Relaxed point defects in Ba4As2O (I4/mmm)

Each is one defect in a periodic cell, named by the atoms that it adds and removes. Nearby atoms may have rearranged, and its site needn't be the most stable one. Unless it was free, the lattice is the bulk crystal's, which may come from another functional.

K in place of one Ba atom (As16Ba31KO8, charge -1), relaxed in r2SCAN+rVV10:
56
Lattice="-10.2704 0 0 0 -10.2704 0 -5.1352 -5.1352 17.2321" pbc="T T T"
Ba -7.751 -10.172 0.067
Ba -2.52 -10.167 0.117
Ba -7.749 -5.227 0.113
Ba -2.52 -5.235 0.064
K -10.263 -7.702 0.251
Ba -5.133 -2.567 0.261
As -7.569 -7.709 2.417
As -2.703 -7.689 2.411
As -7.804 -2.558 2.359
As -2.473 -2.576 2.359
Ba -10.246 -10.448 3.06
Ba -5.152 -10.033 3.106
Ba -5.111 -5.374 3.11
Ba -10.292 -4.961 3.058
Ba -2.788 -2.543 5.649
Ba -7.942 -7.681 5.665
Ba -2.323 -7.728 5.669
Ba -7.479 -2.589 5.65
As -5.13 -10.326 6.32
As -10.27 -10.205 6.294
As -10.268 -5.189 6.296
As -5.133 -5.074 6.32
O -7.736 -7.698 8.362
Ba -5.135 -7.682 8.42
O -2.533 -7.706 8.368
O -7.67 -2.571 8.357
O -2.598 -2.562 8.36
Ba -10.267 -2.543 8.38
Ba -7.685 -10.268 8.65
Ba -12.812 -5.135 8.649
Ba -12.854 -10.269 8.694
Ba -7.726 -5.137 8.697
Ba -5.136 -12.856 8.874
Ba -10.268 -7.723 8.888
As -10.269 -10.366 10.975
As -5.136 -10.196 10.996
As -5.131 -5.215 10.995
As -10.279 -5.05 10.98
Ba -12.591 -12.863 11.745
Ba -7.941 -12.816 11.737
Ba -13.081 -7.678 11.793
Ba -7.456 -7.729 11.782
Ba -10.298 -10.035 14.324
Ba -10.24 -5.369 14.323
Ba -5.159 -4.836 14.348
Ba -5.109 -10.572 14.351
As -12.839 -12.84 14.876
As -7.698 -12.841 14.885
As -12.759 -7.7 14.926
As -7.781 -7.706 14.93
Ba -10.275 -12.837 17.029
O -5.132 -10.264 16.992
O -10.274 -10.239 17.015
Ba -5.135 -7.703 16.984
O -10.265 -5.165 17.017
O -5.138 -5.141 16.99

K in place of one Ba atom (As16Ba31KO8, charge +1), relaxed in r2SCAN+rVV10:
56
Lattice="-10.2704 0 0 0 -10.2704 0 -5.1352 -5.1352 17.2321" pbc="T T T"
Ba -7.744 -10.168 0.038
Ba -2.523 -5.252 0.034
Ba -2.524 -10.159 0.109
Ba -7.745 -5.249 0.106
K -10.27 -7.709 0.182
Ba -5.136 -2.573 0.199
As -7.791 -2.563 2.335
As -2.486 -2.578 2.332
As -7.584 -7.723 2.406
As -2.689 -7.694 2.397
Ba -10.231 -10.371 3.077
Ba -5.165 -10.085 3.124
Ba -5.101 -5.316 3.113
Ba -10.31 -5.015 3.08
Ba -7.528 -2.605 5.642
Ba -2.737 -2.518 5.649
Ba -7.878 -7.65 5.681
Ba -2.381 -7.736 5.687
As -5.128 -10.326 6.332
As -10.275 -10.214 6.293
As -10.262 -5.181 6.296
As -5.142 -5.076 6.321
O -7.677 -2.572 8.338
O -2.589 -2.557 8.342
O -7.726 -7.692 8.363
O -2.538 -7.705 8.369
Ba -10.268 -2.566 8.438
Ba -5.133 -7.702 8.469
Ba -7.706 -10.266 8.621
Ba -2.569 -5.131 8.625
Ba -12.831 -10.266 8.701
Ba -7.7 -5.131 8.717
Ba -5.135 -12.827 8.825
Ba -10.267 -7.69 8.85
As -10.255 -10.343 10.974
As -5.141 -10.177 10.994
As -5.122 -5.217 10.996
As -10.286 -5.039 10.975
Ba -12.625 -12.875 11.748
Ba -7.914 -12.793 11.738
Ba -7.485 -7.752 11.785
Ba -13.054 -7.664 11.8
Ba -5.093 -10.53 14.35
Ba -10.307 -10.131 14.323
Ba -10.229 -5.296 14.307
Ba -5.174 -4.883 14.342
As -12.815 -12.84 14.894
As -7.728 -12.843 14.901
As -12.781 -7.716 14.957
As -7.761 -7.704 14.962
O -10.275 -10.256 17.016
O -5.13 -10.258 16.986
O -10.26 -5.164 16.988
O -5.14 -5.157 16.974
Ba -10.275 -12.846 17.118
Ba -5.14 -7.709 17.089

K in place of one Ba atom (As16Ba31KO8, atomic moments summing to 0.5 μB), relaxed in r2SCAN+rVV10:
56
Lattice="-10.2704 0 0 0 -10.2704 0 -5.1352 -5.1352 17.2321" pbc="T T T"
Ba -7.749 -10.158 0.056
Ba -2.519 -10.147 0.108
Ba -2.519 -5.252 0.055
Ba -7.751 -5.243 0.107
K -10.265 -7.701 0.221
Ba -5.132 -2.566 0.217
As -7.596 -7.71 2.417
As -2.678 -7.689 2.419
As -7.786 -2.561 2.351
As -2.488 -2.568 2.353
Ba -10.242 -10.382 3.075
Ba -5.156 -10.063 3.128
Ba -5.109 -5.337 3.128
Ba -10.297 -5.018 3.082
Ba -7.918 -7.668 5.689
Ba -2.35 -7.729 5.691
Ba -7.498 -2.594 5.658
Ba -2.771 -2.528 5.66
As -5.128 -10.329 6.321
As -10.273 -10.217 6.294
As -10.263 -5.186 6.3
As -5.136 -5.075 6.321
O -7.669 -2.572 8.347
O -2.597 -2.562 8.349
O -7.731 -7.698 8.381
Ba -5.132 -7.69 8.437
O -2.532 -7.708 8.385
Ba -10.268 -2.553 8.392
Ba -7.688 -10.27 8.647
Ba -12.823 -5.134 8.646
Ba -12.849 -10.271 8.711
Ba -7.713 -5.135 8.708
Ba -5.133 -12.85 8.863
Ba -10.267 -7.716 8.901
As -10.262 -10.363 10.989
As -5.143 -10.191 11.002
As -5.131 -5.216 11.001
As -10.281 -5.05 10.991
Ba -12.609 -12.873 11.742
Ba -7.921 -12.813 11.74
Ba -13.071 -7.672 11.787
Ba -7.462 -7.738 11.784
Ba -10.299 -10.088 14.319
Ba -10.236 -5.318 14.321
Ba -5.104 -10.547 14.351
Ba -5.165 -4.863 14.353
As -12.82 -12.839 14.895
As -7.721 -12.839 14.893
As -12.775 -7.698 14.961
As -7.763 -7.701 14.958
O -5.131 -10.26 16.987
O -10.275 -10.244 17.006
O -10.263 -5.159 17.008
O -5.138 -5.144 16.994
Ba -10.274 -12.837 17.091
Ba -5.14 -7.702 17.072

One interstitial H atom (As16Ba32HO8, charge +1), loosely relaxed in r2SCAN+rVV10:
57
Lattice="-10.2704 0 0 0 -10.2704 0 -5.1352 -5.1352 17.2321" pbc="T T T"
Ba -10.253 -2.565 0.019
Ba -5.138 -2.57 0.021
Ba -5.12 -7.7 0.064
O -10.265 -5.138 0.156
Ba -7.699 -10.263 0.302
Ba -2.566 -5.133 0.312
O -10.295 -10.268 0.365
As -7.653 -7.597 2.341
As -7.646 -2.658 2.337
As -2.61 -7.788 2.354
As -2.621 -2.479 2.351
Ba -10.55 -10.252 2.955
Ba -9.992 -5.158 3.002
Ba -4.91 -10.293 3.113
Ba -5.337 -5.111 3.092
Ba -7.63 -7.871 5.622
Ba -2.586 -7.439 5.627
Ba -2.548 -2.84 5.632
Ba -7.686 -2.4 5.618
As -10.285 -10.265 6.195
As -5.215 -10.272 6.317
As -10.321 -5.132 6.3
As -5.099 -5.139 6.308
H -10.185 -10.276 7.742
O -7.722 -7.751 8.322
O -2.567 -7.68 8.338
O -2.562 -2.592 8.338
O -7.73 -2.517 8.322
Ba -2.654 -10.27 8.433
Ba -7.714 -5.134 8.384
Ba -5.145 -2.597 8.617
Ba -5.142 -7.674 8.665
Ba -10.277 -7.623 8.657
Ba -10.277 -2.645 8.697
Ba -7.624 -10.27 8.88
Ba -12.859 -5.137 8.853
As -10.34 -10.268 10.899
As -5.037 -10.275 10.986
As -10.206 -5.142 10.969
As -5.238 -5.128 10.965
Ba -7.695 -13.07 11.737
Ba -12.846 -12.61 11.729
Ba -12.802 -7.929 11.734
Ba -7.738 -7.48 11.732
Ba -5.34 -10.249 14.238
Ba -4.931 -5.159 14.173
Ba -9.976 -10.289 14.265
Ba -10.559 -5.115 14.288
As -12.897 -12.925 14.893
As -7.645 -12.777 14.886
As -7.64 -7.766 14.887
As -12.895 -7.626 14.896
O -10.229 -10.272 16.9
Ba -12.815 -10.276 17.006
O -10.287 -5.131 16.964
Ba -7.709 -5.136 16.989
Ba -5.137 -12.841 17.211

One interstitial H atom (As16Ba32HO8, charge -1), relaxed in r2SCAN+rVV10:
57
Lattice="-10.2704 0 0 0 -10.2704 0 -5.1352 -5.1352 17.2321" pbc="T T T"
Ba -7.702 -0.009 0.015
Ba -10.244 -7.712 0.203
Ba -7.702 -5.134 0.211
Ba -5.155 -2.565 0.207
As -7.569 -7.759 2.349
As -2.59 -7.83 2.297
As -2.535 -2.44 2.295
As -7.838 -2.518 2.353
Ba -10.343 -10.438 3.092
Ba -5.059 -10.107 3.093
Ba -4.839 -5.345 3.074
Ba -10.57 -4.924 3.07
H -2.569 -5.136 4.304
Ba -7.864 -7.601 5.51
Ba -2.358 -7.416 5.524
Ba -2.781 -2.851 5.521
Ba -7.54 -2.663 5.508
As -5.173 -10.403 6.267
As -10.228 -10.126 6.271
As -10.143 -5.148 6.32
As -5.259 -5.107 6.323
Ba -2.584 -10.269 8.429
Ba -5.139 -7.71 8.405
Ba -10.262 -2.526 8.405
Ba -7.681 -10.268 8.558
Ba -12.816 -5.133 8.747
O -12.816 -12.825 8.829
O -12.856 -7.711 8.825
Ba -7.716 -5.136 8.768
Ba -5.147 -12.853 8.854
Ba -10.255 -7.714 8.853
O -7.665 -7.722 8.95
O -7.737 -12.818 8.95
As -10.297 -10.307 10.942
As -5.103 -10.236 10.94
As -5.103 -5.241 10.933
As -10.302 -5.035 10.939
Ba -12.623 -12.759 11.6
Ba -13.052 -7.776 11.599
Ba -7.958 -12.75 11.653
Ba -7.447 -7.79 11.65
Ba -5.022 -10.482 14.242
Ba -10.384 -10.064 14.246
Ba -10.322 -5.399 14.187
Ba -5.082 -4.873 14.183
As -12.874 -12.808 14.898
As -7.599 -12.811 14.898
As -12.8 -7.74 14.9
As -7.799 -7.738 14.898
O -10.284 -5.174 16.887
O -5.12 -5.101 16.878
Ba -10.272 -12.853 16.991
O -10.283 -10.253 17.035
O -5.121 -10.293 17.03
Ba -5.136 -7.691 16.994
Ba -7.702 -10.278 17.068
Ba -7.701 -5.135 17.102

Se in place of one As atom (As15Ba32O8Se, charge +1), relaxed in r2SCAN+rVV10:
56
Lattice="-10.2704 0 0 0 -10.2704 0 -5.1352 -5.1352 17.2321" pbc="T T T"
Ba -10.259 -7.703 0.016
Ba -5.138 -7.704 0.027
Ba -10.274 -2.567 0.031
Ba -5.123 -2.566 0.015
O -5.104 -10.271 0.228
O -10.245 -5.136 0.239
O -5.162 -5.134 0.239
O -10.301 -10.269 0.338
Ba -7.701 -10.277 0.306
Ba -2.564 -5.144 0.322
As -2.561 -7.791 2.346
As -7.706 -7.629 2.343
As -7.707 -2.642 2.345
As -2.562 -2.481 2.347
Ba -10.519 -10.261 3.003
Ba -4.886 -10.275 3.013
Ba -10.023 -5.142 3.026
Ba -5.399 -5.126 2.988
Ba -7.615 -7.889 5.609
Ba -2.646 -7.404 5.597
Ba -2.634 -2.866 5.604
Ba -7.631 -2.374 5.604
Se -10.16 -10.274 6.333
As -5.191 -10.276 6.306
As -10.349 -5.137 6.308
As -5.105 -5.14 6.293
O -7.71 -7.746 8.332
O -2.562 -7.683 8.312
O -2.56 -2.589 8.315
O -7.712 -2.526 8.334
Ba -2.599 -10.27 8.379
Ba -7.714 -5.136 8.368
Ba -10.273 -7.666 8.631
Ba -10.271 -2.606 8.644
Ba -5.136 -2.585 8.641
Ba -5.135 -7.69 8.653
Ba -12.843 -5.138 8.833
Ba -7.655 -10.271 8.86
As -10.337 -10.268 10.957
As -5.04 -10.275 10.977
As -10.204 -5.134 10.979
As -5.218 -5.138 10.988
Ba -7.7 -13.069 11.711
Ba -12.834 -12.612 11.71
Ba -12.826 -7.927 11.71
Ba -7.716 -7.473 11.709
Ba -10.034 -10.277 14.215
Ba -5.371 -10.263 14.222
Ba -10.503 -5.125 14.23
Ba -4.905 -5.137 14.2
As -12.84 -12.92 14.89
As -7.702 -12.758 14.888
As -7.701 -7.781 14.887
As -12.839 -7.617 14.889
Ba -12.84 -10.264 17.013
Ba -7.696 -5.126 17.025

Se in place of one As atom (As15Ba32O8Se, charge +1), relaxed in HSE06:
56
Lattice="-10.2704 0 0 0 -10.2704 0 -5.1352 -5.1352 17.2321" pbc="T T T"
Ba -10.261 -7.704 0.028
Ba -5.139 -7.705 0.041
Ba -10.274 -2.569 0.045
Ba -5.125 -2.568 0.023
O -5.113 -10.274 0.221
O -10.253 -5.139 0.23
O -5.162 -5.137 0.23
O -10.302 -10.272 0.333
Ba -7.704 -10.278 0.305
Ba -2.567 -5.143 0.316
As -2.564 -7.798 2.344
As -7.703 -7.628 2.343
As -7.707 -2.65 2.343
As -2.559 -2.481 2.346
Ba -10.53 -10.259 3
Ba -4.876 -10.277 3.022
Ba -10.011 -5.142 3.036
Ba -5.414 -5.123 2.99
Ba -7.604 -7.896 5.608
Ba -2.652 -7.386 5.591
Ba -2.636 -2.885 5.599
Ba -7.628 -2.368 5.602
Se -10.142 -10.269 6.332
As -5.207 -10.271 6.313
As -10.357 -5.135 6.32
As -5.105 -5.138 6.295
O -7.705 -7.739 8.333
O -2.559 -7.681 8.316
O -2.556 -2.584 8.315
O -7.706 -2.528 8.336
Ba -2.601 -10.268 8.381
Ba -7.711 -5.134 8.37
Ba -10.267 -7.668 8.613
Ba -5.133 -7.688 8.642
Ba -10.266 -2.601 8.63
Ba -5.133 -2.583 8.625
Ba -7.661 -10.269 8.841
Ba -12.844 -5.134 8.824
As -10.349 -10.273 10.949
As -5.023 -10.274 10.967
As -10.193 -5.133 10.97
As -5.226 -5.141 10.968
Ba -7.698 -13.088 11.724
Ba -12.836 -12.591 11.729
Ba -12.822 -7.945 11.731
Ba -7.721 -7.452 11.724
Ba -10.01 -10.279 14.201
Ba -5.393 -10.262 14.208
Ba -10.523 -5.127 14.219
Ba -4.882 -5.144 14.182
As -12.842 -12.931 14.902
As -7.7 -12.743 14.901
As -7.703 -7.791 14.9
As -12.842 -7.602 14.905
Ba -12.842 -10.264 17.028
Ba -7.701 -5.131 17.037

Se in place of one As atom (As15Ba32O8Se, atomic moments summing to 0.2 μB), relaxed in HSE06:
56
Lattice="-10.2704 0 0 0 -10.2704 0 -5.1352 -5.1352 17.2321" pbc="T T T"
Ba -10.261 -7.706 0.019
Ba -5.143 -7.708 0.011
Ba -10.276 -2.572 0.023
Ba -5.127 -2.571 0.008
Ba -7.704 -10.282 0.303
O -5.109 -10.277 0.259
O -10.248 -5.142 0.274
O -5.171 -5.141 0.27
Ba -2.569 -5.146 0.314
O -10.308 -10.275 0.354
As -2.565 -7.79 2.346
As -7.707 -7.642 2.347
As -7.711 -2.64 2.346
As -2.56 -2.49 2.348
Ba -10.527 -10.264 2.997
Ba -4.877 -10.275 3.01
Ba -10.01 -5.14 3.026
Ba -5.418 -5.131 2.979
Ba -7.602 -7.896 5.612
Ba -2.653 -7.382 5.596
Ba -2.647 -2.885 5.604
Ba -7.615 -2.364 5.604
Se -10.138 -10.267 6.327
As -5.19 -10.271 6.305
As -10.355 -5.134 6.313
As -5.114 -5.138 6.291
O -7.702 -7.742 8.323
O -2.558 -7.675 8.302
O -2.556 -2.585 8.301
O -7.703 -2.522 8.321
Ba -2.596 -10.266 8.386
Ba -7.71 -5.133 8.38
Ba -10.267 -7.666 8.64
Ba -10.266 -2.598 8.641
Ba -5.132 -12.851 8.663
Ba -5.13 -7.685 8.666
Ba -7.661 -10.267 8.876
Ba -12.844 -5.132 8.854
As -10.352 -10.267 10.925
As -5.014 -10.268 10.948
As -10.189 -5.133 10.95
As -5.231 -5.134 10.955
Ba -7.716 -13.085 11.758
Ba -12.817 -12.596 11.76
Ba -12.831 -7.94 11.76
Ba -7.706 -7.457 11.757
Ba -10.016 -10.267 14.134
Ba -5.391 -10.274 14.147
Ba -4.89 -5.131 14.131
Ba -10.521 -5.139 14.16
As -12.844 -12.934 14.918
As -7.703 -12.743 14.921
As -7.703 -7.796 14.92
As -12.842 -7.603 14.921
Ba -12.845 -10.267 17.004
Ba -7.702 -5.132 17.018

One Ba vacancy (As18Ba35O9, net moment 1 μB), relaxed in r2SCAN+rVV10:
62
Lattice="-7.7028 -7.7028 -8.616 -7.7028 7.7028 -8.616 7.7028 7.7028 -8.616" pbc="T T T"
Ba -5.113 5.123 -20.246
As -12.658 2.568 -19.728
As -2.748 2.568 -19.728
As -7.703 2.568 -19.585
As -2.537 7.667 -19.561
O -10.291 0.012 -17.232
O -5.115 0.012 -17.232
Ba -12.971 0.39 -17.232
Ba -2.435 0.39 -17.232
Ba -10.097 2.568 -17.232
Ba -5.309 2.568 -17.232
Ba -2.435 4.746 -17.232
O -5.115 5.123 -17.232
Ba -7.703 5.289 -17.232
Ba -4.968 7.649 -17.232
O -5.116 10.27 -17.232
Ba -2.525 10.27 -17.232
As -7.703 2.568 -14.879
As -2.537 7.667 -14.903
As -12.658 2.568 -14.736
As -2.748 2.568 -14.736
Ba 0 0.169 -14.328
Ba 0 4.966 -14.328
Ba -10.293 0.013 -14.218
Ba -5.113 0.013 -14.218
Ba -5.113 5.123 -14.218
Ba 0 10.27 -14.232
Ba -2.59 -2.58 -11.63
Ba -7.703 2.568 -11.616
Ba -2.59 7.715 -11.63
Ba 2.59 7.715 -11.63
Ba -7.703 -2.737 -11.52
Ba -2.556 2.568 -11.535
Ba 2.556 2.568 -11.535
As 0 0.027 -10.974
As 0 5.109 -10.974
As -5.166 -0.036 -10.945
As -5.166 5.171 -10.945
As 5.166 5.171 -10.945
Ba -5.268 -2.957 -8.616
O -2.588 -2.579 -8.616
O -7.703 -2.536 -8.616
Ba -7.703 -0.056 -8.616
Ba -2.735 -0.054 -8.616
O -7.703 2.568 -8.616
Ba -5.178 2.568 -8.616
O -2.586 2.568 -8.616
Ba 0 2.568 -8.616
Ba -7.703 5.191 -8.616
Ba -2.735 5.189 -8.616
Ba 2.735 5.189 -8.616
Ba 0 7.549 -8.616
O -7.703 7.671 -8.616
As -5.166 -0.036 -6.287
As 0 0.027 -6.258
As 0 5.109 -6.258
As -5.166 5.171 -6.287
As 5.166 5.171 -6.287
Ba -2.556 2.568 -5.697
Ba 2.556 2.568 -5.697
Ba -2.59 -2.58 -5.602
Ba 0 0.169 -2.904
